Relaxed structures: P63/mmc Mg(10-11) on P-3m1 Sm2O2Se(01-11)

5 cells of Mg(10-11) on 3 of Sm2O2Se(01-11), with [1-543] along [10-1-1]; the film is strained by −0.2% and −1.7% in the plane and +0.7% along its normal. The learned potential PET-MAD placed the film on the substrate, for up to three pairs of terminations. DFT then relaxed up to 6 Å on each side of the interface, with the rest of the substrate held and the rest of the film rigid, and the same atoms of each slab alone.

The interface (Mg50O36Se18Sm36), relaxed in r2SCAN+rVV10:
140
Lattice="5.8902 7.7195 0 -5.8902 7.7195 0 0 0 43.2" pbc="T T F"
O -0.001 3.087 7.495
O -1.965 10.806 7.495
O 1.962 10.806 7.495
Se -1.963 7.395 7.914
Se 1.963 7.395 7.914
Se 0 15.115 7.914
Sm -3.928 9.847 8.017
Sm -0.002 9.847 8.017
Sm 3.925 9.847 8.017
Sm -0.001 5.106 8.373
Sm -1.965 12.826 8.373
Sm 1.962 12.826 8.373
O -1.964 4.166 9.069
O 1.963 4.166 9.069
O -0.001 11.886 9.069
O -3.925 9.287 10.186
O 0.002 9.287 10.186
O 3.928 9.287 10.186
Sm 0 0.562 10.857
Sm -1.964 8.282 10.857
Sm 1.963 8.282 10.857
Se -3.928 5.965 11.073
Se -0.001 5.965 11.073
Se 3.925 5.965 11.073
Sm -1.962 3.622 11.214
Sm 1.965 3.622 11.214
Sm 0.001 11.341 11.214
O 0.002 2.641 11.889
O -1.962 10.36 11.889
O 1.965 10.36 11.889
O 0 0.104 13.082
O -1.963 7.823 13.082
O 1.963 7.823 13.082
Sm -3.927 6.793 13.839
Sm 0 6.793 13.839
Sm 3.927 6.793 13.839
Se -1.963 4.494 13.973
Se 1.963 4.494 13.973
Se 0 12.214 13.973
Sm 0 2.196 14.108
Sm -1.963 9.915 14.108
Sm 1.963 9.915 14.108
O -3.927 8.885 14.865
O 0 8.885 14.865
O 3.927 8.885 14.865
O -3.927 6.325 16.134
O 0 6.325 16.134
O 3.927 6.325 16.134
Sm -1.963 5.295 16.892
Sm 1.963 5.295 16.892
Sm 0 13.014 16.892
Se 0 2.996 17.026
Se -1.963 10.716 17.026
Se 1.963 10.716 17.026
Sm -3.927 8.417 17.161
Sm 0 8.417 17.161
Sm 3.927 8.417 17.161
O -1.963 7.387 17.918
O 1.963 7.387 17.918
O 0 15.106 17.918
O -1.959 4.837 19.186
O 1.944 4.826 19.18
O 0.004 12.543 19.163
Sm -1.961 11.505 19.894
Sm 1.964 11.511 19.907
Sm -0.014 3.81 19.951
Se -3.939 9.216 20.069
Se 0.006 9.201 20.085
Se 3.924 9.22 20.111
Sm -1.958 6.924 20.233
Sm 1.958 6.913 20.222
Sm -0.011 14.65 20.193
O -3.942 5.905 20.915
O 3.933 5.885 20.899
O -0.004 5.901 20.995
O -1.926 11.008 22.138
O -0.027 3.338 22.242
O 1.937 11.043 22.177
Sm -3.931 10.038 22.914
Sm 0.004 10.005 22.973
Sm 3.896 10.125 23.032
Sm -4.014 5.43 23.149
Sm 3.962 5.382 23.145
Se 2.015 7.695 23.207
Se 5.85 7.725 23.227
Sm 0.04 5.408 23.303
Se -2 7.752 23.275
O 2.067 4.38 23.872
O -2.04 4.588 23.884
O -0.032 12.092 23.931
Mg 2.486 3.951 25.833
Mg -2.381 5.146 25.831
Mg 2.66 7.207 25.889
Mg -3.048 8.498 25.942
Mg 0.025 11.777 25.93
Mg -0.037 14.982 26.009
Mg 2.632 10.12 26.302
Mg -0.107 2.566 26.379
Mg 0.005 8.649 26.451
Mg 0.24 5.643 26.834
Mg 4.127 5.555 28.133
Mg -1.782 10.239 28.315
Mg -1.797 7.149 28.45
Mg 4.173 8.618 28.434
Mg 1.381 13.294 28.393
Mg -1.77 3.991 28.558
Mg -4.536 8.659 28.722
Mg 1.467 3.99 28.883
Mg 1.485 7.236 28.883
Mg 1.319 10.272 28.902
Mg -0.413 2.505 30.871
Mg -0.413 5.593 30.871
Mg -0.413 8.681 30.871
Mg -0.413 11.769 30.871
Mg -0.413 14.856 30.871
Mg 2.732 5.596 31.259
Mg -3.158 7.139 31.259
Mg 2.732 8.683 31.259
Mg -3.158 10.227 31.259
Mg 2.732 11.771 31.259
Mg 0.9 4.052 33.303
Mg 0.9 7.139 33.303
Mg -4.99 8.683 33.303
Mg 0.9 10.227 33.303
Mg 0.9 13.315 33.303
Mg -1.853 2.511 33.7
Mg -1.853 5.599 33.7
Mg 4.037 7.143 33.7
Mg -1.853 8.687 33.7
Mg -1.853 11.775 33.7
Mg 2.208 5.598 35.78
Mg -3.682 7.142 35.78
Mg 2.208 8.686 35.78
Mg -3.682 10.229 35.78
Mg 2.208 11.773 35.78
Mg -0.514 0.97 36.103
Mg -0.514 4.058 36.103
Mg -0.514 7.146 36.103
Mg -0.514 10.233 36.103
Mg -0.514 13.321 36.103

The strained slab of P63/mmc Mg(10-11) alone (Mg50), relaxed in r2SCAN+rVV10:
50
Lattice="5.8902 7.7195 0 -5.8902 7.7195 0 0 0 24" pbc="T T F"
Mg 2.732 4.059 6.951
Mg -3.158 5.603 6.951
Mg 2.732 7.147 6.951
Mg -3.158 8.691 6.951
Mg 2.732 10.234 6.951
Mg 0.022 2.516 7.263
Mg 0.022 5.603 7.263
Mg 0.022 8.691 7.263
Mg 0.022 11.779 7.263
Mg 0.022 14.867 7.263
Mg -1.803 4.059 9.335
Mg 4.088 5.603 9.335
Mg -1.803 7.147 9.335
Mg 4.088 8.69 9.335
Mg -1.803 10.234 9.335
Mg 1.337 4.059 9.735
Mg 1.337 7.147 9.735
Mg -4.553 8.691 9.735
Mg 1.337 10.235 9.735
Mg 1.337 13.322 9.735
Mg -0.479 2.514 11.806
Mg -0.479 5.601 11.806
Mg 5.411 7.145 11.806
Mg -0.479 8.689 11.806
Mg -0.479 11.777 11.806
Mg 2.666 5.604 12.194
Mg -3.224 7.148 12.194
Mg 2.666 8.692 12.194
Mg -3.224 10.236 12.194
Mg 2.666 11.779 12.194
Mg 0.834 4.06 14.238
Mg 0.834 7.148 14.238
Mg -5.056 8.691 14.238
Mg 0.834 10.235 14.238
Mg 0.834 13.323 14.238
Mg -1.919 2.52 14.635
Mg -1.919 5.607 14.635
Mg 3.971 7.151 14.635
Mg -1.919 8.695 14.635
Mg -1.919 11.783 14.635
Mg 2.142 5.606 16.715
Mg -3.748 7.15 16.715
Mg 2.142 8.694 16.715
Mg -3.748 10.238 16.715
Mg 2.142 11.782 16.715
Mg -0.58 0.978 17.038
Mg -0.58 4.066 17.038
Mg -0.58 7.154 17.038
Mg -0.58 10.242 17.038
Mg -0.58 13.329 17.038
